Relaxed crystal structures

Pb3CdSe4 (R-3m), relaxed in r2SCAN+rVV10:
{"group": "R-3m", "cell": {"a": 4.258, "c": 41.747}, "sites": [["Pb", "3a", 0, 0, 0], ["Pb", "6c", 0, 0, 0.2466], ["Cd", "3b", 0, 0, 0.5], ["Se", "6c", 0, 0, 0.1308], ["Se", "6c", 0, 0, 0.3768]]}

Pb3CdSe4 (Cmmm), relaxed in r2SCAN+rVV10:
{"group": "Cmmm", "cell": {"a": 12.061, "b": 8.528, "c": 4.262}, "sites": [["Cd", "2a", 0, 0, 0], ["Pb", "2b", 0.5, 0, 0], ["Pb", "4f", 0.25, 0.25, 0.5], ["Se", "4g", 0.2413, 0, 0], ["Se", "4j", 0, 0.2327, 0.5]]}
